Relaxed surfaces of SiC (Pnnm)

Miller indices refer to the conventional cell with roughly a = 16.0 Å, b = 5.1 Å, c = 3.1 Å. A slab's termination, or an adsorbate's site, needn't be the most stable one. Unless it was free, the lattice is the bulk crystal's, which may come from another functional.

A (100) slab (12 C and 12 Si atoms), relaxed in r2SCAN:
24
Lattice="3.0784 0 0 0 5.0924 0 0 0 27.8558" pbc="T T F"
C 1.539 1.623 6.927
Si 1.539 3.346 7.07
Si 0 0.966 7.639
C 0 4.157 7.666
C 0 1.54 9.492
Si 0 3.439 9.501
Si 1.539 0.915 10.361
C 1.539 4.093 10.36
Si 1.539 3.444 12.149
C 1.539 1.554 12.151
Si 0 0.904 12.992
C 0 4.089 12.982
C 0 1.004 14.874
Si 0 4.189 14.864
Si 1.539 1.649 15.706
C 1.539 3.539 15.705
C 1.539 1 17.496
Si 1.539 4.177 17.495
Si 0 1.654 18.354
C 0 3.552 18.364
C 0 0.936 20.19
Si 0 4.126 20.216
Si 1.539 1.747 20.786
C 1.539 3.47 20.929

A (010) slab (36 C and 36 Si atoms), relaxed in r2SCAN:
72
Lattice="3.0784 0 0 0 16.0147 0 0 0 27.2051" pbc="T T F"
Si 0 4.485 6.779
C 1.539 14.269 7.032
Si 1.539 7.221 7.13
C 1.539 8.928 7.08
Si 1.539 1.817 7.214
C 0 11.594 7.222
C 0 0.931 7.442
C 1.539 3.603 7.493
C 0 6.248 7.474
Si 0 9.795 7.545
Si 1.539 12.519 7.529
Si 0 15.022 7.522
Si 1.539 3.589 9.443
Si 0 6.233 9.428
Si 0 0.888 9.49
C 0 9.796 9.517
C 1.539 12.462 9.561
C 0 15.1 9.554
C 1.539 1.793 10.044
C 1.539 7.062 10.046
C 0 4.454 10.052
Si 1.539 8.962 10.127
Si 0 11.577 10.131
Si 1.539 14.239 10.143
Si 1.539 1.783 11.974
Si 0 4.453 11.98
Si 1.539 7.078 11.966
C 1.539 8.942 12.063
C 0 11.564 12.074
C 1.539 14.227 12.062
C 0 0.937 12.587
C 1.539 3.562 12.587
C 0 6.227 12.609
Si 0 9.785 12.69
Si 1.539 12.442 12.687
Si 0 15.068 12.693
Si 0 0.947 14.512
Si 1.539 3.572 14.519
Si 0 6.229 14.515
C 0 9.788 14.596
C 1.539 12.452 14.618
C 0 15.077 14.618
C 1.539 1.787 15.143
C 0 4.451 15.132
C 1.539 7.073 15.142
Si 1.539 8.937 15.239
Si 0 11.562 15.226
Si 1.539 14.232 15.231
Si 1.539 1.776 17.062
Si 0 4.438 17.074
Si 1.539 7.053 17.078
C 1.539 8.953 17.159
C 0 11.561 17.154
C 1.539 14.221 17.161
C 1.539 3.552 17.644
C 0 0.914 17.651
C 0 6.219 17.688
Si 0 15.127 17.715
Si 0 9.782 17.777
Si 1.539 12.425 17.762
Si 0 0.993 19.683
Si 1.539 3.495 19.676
Si 0 6.219 19.66
C 0 9.766 19.731
C 1.539 12.412 19.712
C 0 15.084 19.763
C 0 4.42 19.983
Si 1.539 14.197 19.991
C 1.539 7.087 20.125
Si 1.539 8.793 20.075
C 1.539 1.745 20.173
Si 0 11.53 20.426

A (301) slab (48 C and 48 Si atoms), relaxed in r2SCAN:
96
Lattice="5.0924 0 0 0 18.4867 0 0 0 22.6593" pbc="T T F"
C 4.101 2.269 6.952
C 3.526 5.414 6.957
C 3.519 8.474 6.989
C 3.538 11.512 6.952
C 4.113 14.658 6.957
C 4.119 17.717 6.989
Si 0.747 2.244 7.096
Si 1.81 5.404 7.128
Si 1.798 8.46 7.133
Si 1.799 11.487 7.096
Si 0.736 14.648 7.128
Si 0.748 17.704 7.133
C 1.574 0.746 7.742
Si 3.458 0.766 7.71
Si 4.167 3.916 7.736
C 0.984 6.932 7.731
Si 4.175 6.937 7.701
C 0.973 9.99 7.742
Si 4.181 10.01 7.71
Si 3.472 13.159 7.736
C 1.562 16.175 7.731
Si 3.463 16.181 7.701
C 1.009 3.922 7.787
C 1.537 13.166 7.787
Si 0.865 0.717 9.548
C 4.058 0.73 9.541
Si 1.682 9.961 9.548
C 3.581 9.973 9.541
Si 1.682 3.85 9.569
C 3.566 3.855 9.553
Si 1.688 6.921 9.569
C 3.587 6.93 9.557
Si 0.864 13.093 9.569
C 4.073 13.098 9.553
Si 0.858 16.165 9.569
C 4.051 16.173 9.557
C 1.03 5.392 10.436
Si 4.211 5.397 10.432
C 1.013 8.457 10.427
Si 4.208 8.471 10.437
C 1.516 14.636 10.436
Si 3.428 14.64 10.432
C 1.533 17.7 10.427
Si 3.431 17.714 10.437
C 1.02 2.352 10.453
Si 4.196 2.356 10.459
C 1.527 11.595 10.453
Si 3.443 11.6 10.459
Si 1.662 2.31 12.223
C 3.559 2.324 12.232
Si 1.665 5.384 12.227
C 3.577 5.389 12.223
Si 1.649 8.425 12.201
C 3.566 8.429 12.206
Si 0.885 11.553 12.223
C 4.079 11.567 12.232
Si 0.882 14.628 12.227
C 4.062 14.632 12.223
Si 0.897 17.668 12.201
C 4.073 17.673 12.206
C 1.035 0.808 13.118
Si 4.228 0.82 13.111
C 1.041 3.851 13.102
Si 4.235 3.86 13.091
C 1.019 6.927 13.106
Si 4.228 6.931 13.091
C 1.512 10.051 13.118
Si 3.411 10.064 13.111
C 1.505 13.095 13.102
Si 3.404 13.103 13.091
C 1.527 16.17 13.106
Si 3.41 16.175 13.091
Si 1.634 0.771 14.949
C 3.519 0.792 14.918
C 3.53 3.85 14.928
Si 1.62 6.865 14.923
C 3.555 6.859 14.873
Si 0.912 10.015 14.949
C 4.12 10.035 14.918
C 4.109 13.093 14.928
Si 0.926 16.109 14.923
C 4.083 16.102 14.873
Si 1.629 3.844 14.959
Si 0.917 13.087 14.959
Si 4.344 2.321 15.526
Si 4.356 5.377 15.531
Si 3.294 11.564 15.526
Si 3.283 14.62 15.531
Si 3.293 8.538 15.563
Si 4.346 17.781 15.563
C 0.973 2.307 15.671
C 0.98 5.367 15.702
C 1.555 8.513 15.707
C 1.573 11.551 15.671
C 1.567 14.61 15.702
C 0.991 17.756 15.707
